Relaxed structures: Fd-3m Ge(110) on R-3m RbLaO2(10-14)

4 cells of Ge(110) on 3 of RbLaO2(10-14), with [1-10] along [20-2-1]; the film is strained by −1.3% and −2.7% in the plane and +1.4% along its normal. The learned potential PET-MAD placed the film on the substrate, for up to three pairs of terminations. DFT then relaxed up to 6 Å on each side of the interface, with the rest of the substrate held and the rest of the film rigid, and the same atoms of each slab alone.

The interface (Ge88H8La21O42Rb21), relaxed in r2SCAN+rVV10:
180
Lattice="0 7.7844 0 -11.1671 0 0 0 0 56" pbc="T T F"
Rb -11.164 4.903 7.452
Rb -7.441 4.903 7.452
Rb -3.719 4.903 7.452
O -9.307 7.276 7.654
O -5.585 7.276 7.654
O -1.862 7.276 7.654
La -7.446 0.943 7.77
La -3.724 0.943 7.77
La -0.002 0.943 7.77
O -9.306 2.611 7.952
O -5.584 2.611 7.952
O -1.861 2.611 7.952
O -11.164 1.218 10.094
O -7.442 1.218 10.094
O -3.72 1.218 10.094
La -9.309 2.841 10.32
La -5.586 2.841 10.32
La -1.864 2.841 10.32
Rb -9.303 6.656 10.388
Rb -5.58 6.656 10.388
Rb -1.858 6.656 10.388
O -7.444 4.396 10.599
O -3.722 4.396 10.599
O 0 4.396 10.599
O -9.306 2.97 12.812
O -5.583 2.97 12.812
O -1.861 2.97 12.812
Rb -7.445 0.664 13.049
Rb -3.722 0.664 13.049
Rb 0 0.664 13.049
La -7.445 4.557 13.049
La -3.722 4.557 13.049
La 0 4.557 13.049
O -9.306 6.144 13.287
O -5.583 6.144 13.287
O -1.861 6.144 13.287
O -7.445 4.75 15.499
O -3.722 4.75 15.499
O 0 4.75 15.499
Rb -9.306 2.445 15.737
Rb -5.583 2.445 15.737
Rb -1.861 2.445 15.737
La -9.306 6.337 15.737
La -5.583 6.337 15.737
La -1.861 6.337 15.737
O -7.445 0.139 15.975
O -3.722 0.139 15.975
O 0 0.139 15.975
O -9.306 6.53 18.187
O -5.583 6.53 18.187
O -1.861 6.53 18.187
La -7.445 0.332 18.425
La -3.722 0.332 18.425
La 0 0.332 18.425
Rb -7.445 4.224 18.425
Rb -3.722 4.224 18.425
Rb 0 4.224 18.425
O -9.306 1.919 18.663
O -5.583 1.919 18.663
O -1.861 1.919 18.663
O -7.442 0.53 20.87
O -3.715 0.523 20.866
O -0.007 0.512 20.884
La -9.304 2.076 21.123
La -5.583 2.084 21.1
Rb -9.328 5.981 21.077
Rb -5.587 6.044 21.09
La -1.861 2.089 21.166
Rb -1.846 6.071 21.232
O -7.449 3.691 21.384
O -3.712 3.751 21.38
O -0.004 3.682 21.505
O -9.283 2.261 23.51
O -5.541 2.368 23.457
O -1.914 2.407 23.509
La -3.844 3.906 23.709
La -7.453 3.971 23.731
O -9.371 5.341 23.716
O -5.593 5.434 23.809
Rb -7.391 0.011 23.944
La -11.035 3.732 23.871
Rb -10.985 7.72 24.128
Rb -3.828 0.269 24.448
O -1.819 5.552 24.556
Ge -2.086 5.394 26.3
Ge -0.939 1.853 26.895
Ge -6.718 2.11 26.875
Ge -3.033 3.27 26.939
Ge -8.707 3.702 26.891
Ge -7.377 5.667 27.485
Ge -8.028 0.201 27.595
Ge -1.98 7.449 27.661
Ge -5.585 1.891 29.123
Ge -4.062 3.82 29.115
Ge -9.788 4.212 29.105
Ge -5.526 5.773 29.141
Ge -0.172 6.189 29.111
Ge -4.05 7.724 29.122
Ge -11.165 2.175 29.157
Ge -9.741 0.226 29.321
Ge -2.806 0.08 31.236
Ge -6.926 2.036 31.185
Ge -1.345 2.036 31.211
Ge -8.414 4.007 31.171
Ge -2.799 3.968 31.215
Ge -6.904 5.892 31.207
Ge -1.367 5.935 31.239
Ge -8.31 0.072 31.282
Ge -9.733 0.088 33.249
Ge -4.15 0.088 33.249
Ge -11.162 2.034 33.249
Ge -5.579 2.034 33.249
Ge -9.733 3.98 33.249
Ge -4.15 3.98 33.249
Ge -11.162 5.926 33.249
Ge -5.579 5.926 33.249
Ge -8.371 0.088 35.277
Ge -2.787 0.088 35.277
Ge -6.942 2.034 35.277
Ge -1.358 2.034 35.277
Ge -8.371 3.98 35.277
Ge -2.787 3.98 35.277
Ge -6.942 5.926 35.277
Ge -1.358 5.926 35.277
Ge -9.733 0.088 37.304
Ge -4.15 0.088 37.304
Ge -11.162 2.034 37.304
Ge -5.579 2.034 37.304
Ge -9.733 3.98 37.304
Ge -4.15 3.98 37.304
Ge -11.162 5.926 37.304
Ge -5.579 5.926 37.304
Ge -8.371 0.088 39.332
Ge -2.787 0.088 39.332
Ge -6.942 2.034 39.332
Ge -1.358 2.034 39.332
Ge -8.371 3.98 39.332
Ge -2.787 3.98 39.332
Ge -6.942 5.926 39.332
Ge -1.358 5.926 39.332
Ge -9.733 0.088 41.359
Ge -4.15 0.088 41.359
Ge -11.162 2.034 41.36
Ge -5.579 2.034 41.36
Ge -9.733 3.98 41.359
Ge -4.15 3.98 41.359
Ge -11.162 5.926 41.36
Ge -5.579 5.926 41.36
Ge -8.368 0.09 43.383
Ge -2.785 0.09 43.383
Ge -6.94 2.036 43.383
Ge -1.356 2.036 43.383
Ge -8.368 3.982 43.383
Ge -2.785 3.982 43.383
Ge -6.94 5.928 43.383
Ge -1.356 5.928 43.383
Ge -9.732 0.091 45.406
Ge -4.148 0.091 45.406
Ge -5.584 2.037 45.411
Ge 0 2.037 45.411
Ge -9.732 3.983 45.406
Ge -4.148 3.983 45.406
Ge -5.584 5.929 45.411
Ge 0 5.929 45.411
Ge -8.362 0.094 47.417
Ge -2.779 0.094 47.417
Ge -6.953 2.04 47.42
Ge -1.37 2.04 47.42
Ge -8.362 3.986 47.417
Ge -2.779 3.986 47.417
Ge -6.953 5.933 47.42
Ge -1.37 5.933 47.42
H -9.307 0.093 48.633
H -3.724 0.093 48.633
H -6.004 2.038 48.632
H -0.42 2.038 48.632
H -9.307 3.985 48.633
H -3.724 3.985 48.633
H -6.004 5.93 48.632
H -0.42 5.93 48.632

The strained slab of Fd-3m Ge(110) alone (Ge88H8), relaxed in r2SCAN+rVV10:
96
Lattice="0 7.7844 0 -11.1671 0 0 0 0 35.84" pbc="T T F"
Ge -8.661 0.038 7.009
Ge -0.967 1.982 7.008
Ge -8.661 3.93 7.009
Ge -0.967 5.874 7.009
Ge -2.208 0.031 7.843
Ge -7.423 1.979 7.847
Ge -2.207 3.923 7.843
Ge -7.423 5.871 7.847
Ge -9.651 0.088 9.355
Ge -4.094 0.053 9.386
Ge -11.145 2.034 9.355
Ge -5.533 2 9.386
Ge -4.094 3.946 9.386
Ge -9.651 3.981 9.355
Ge -11.145 5.926 9.355
Ge -5.533 5.892 9.386
Ge -8.331 0.068 11.422
Ge -2.735 0.066 11.441
Ge -6.893 2.012 11.441
Ge -1.297 2.014 11.422
Ge -8.331 3.96 11.422
Ge -2.735 3.958 11.441
Ge -6.893 5.904 11.441
Ge -1.297 5.906 11.422
Ge -9.683 0.068 13.462
Ge -4.1 0.068 13.462
Ge -11.112 2.014 13.462
Ge -5.529 2.014 13.462
Ge -9.683 3.96 13.462
Ge -4.1 3.96 13.462
Ge -11.112 5.906 13.462
Ge -5.529 5.906 13.462
Ge -8.32 0.068 15.49
Ge -2.737 0.068 15.49
Ge -6.891 2.014 15.49
Ge -1.308 2.014 15.49
Ge -8.32 3.96 15.49
Ge -2.737 3.96 15.49
Ge -6.891 5.906 15.49
Ge -1.308 5.906 15.49
Ge -9.683 0.068 17.517
Ge -4.1 0.068 17.517
Ge -11.112 2.014 17.517
Ge -5.529 2.014 17.517
Ge -9.683 3.96 17.517
Ge -4.1 3.96 17.517
Ge -11.112 5.906 17.517
Ge -5.529 5.906 17.517
Ge -8.32 0.068 19.545
Ge -2.737 0.068 19.545
Ge -6.891 2.014 19.545
Ge -1.308 2.014 19.545
Ge -8.32 3.96 19.545
Ge -2.737 3.96 19.545
Ge -6.891 5.906 19.545
Ge -1.308 5.906 19.545
Ge -9.683 0.068 21.572
Ge -4.1 0.068 21.572
Ge -11.112 2.014 21.572
Ge -5.529 2.014 21.572
Ge -9.683 3.96 21.572
Ge -4.1 3.96 21.572
Ge -11.112 5.906 21.572
Ge -5.529 5.906 21.572
Ge -8.318 0.07 23.596
Ge -2.735 0.07 23.596
Ge -6.889 2.016 23.596
Ge -1.306 2.016 23.596
Ge -8.318 3.962 23.596
Ge -2.735 3.962 23.596
Ge -6.889 5.908 23.596
Ge -1.306 5.908 23.596
Ge -9.681 0.071 25.619
Ge -4.098 0.071 25.619
Ge -11.117 2.017 25.623
Ge -5.534 2.017 25.623
Ge -9.681 3.963 25.619
Ge -4.098 3.963 25.619
Ge -11.117 5.909 25.623
Ge -5.534 5.909 25.623
Ge -8.312 0.074 27.63
Ge -2.728 0.074 27.63
Ge -6.903 2.021 27.632
Ge -1.32 2.021 27.632
Ge -8.312 3.966 27.63
Ge -2.728 3.966 27.63
Ge -6.903 5.913 27.632
Ge -1.32 5.913 27.632
H -9.257 0.073 28.846
H -3.673 0.073 28.846
H -5.954 2.018 28.844
H -0.37 2.018 28.844
H -9.257 3.965 28.846
H -3.673 3.965 28.846
H -5.954 5.91 28.844
H -0.37 5.91 28.844
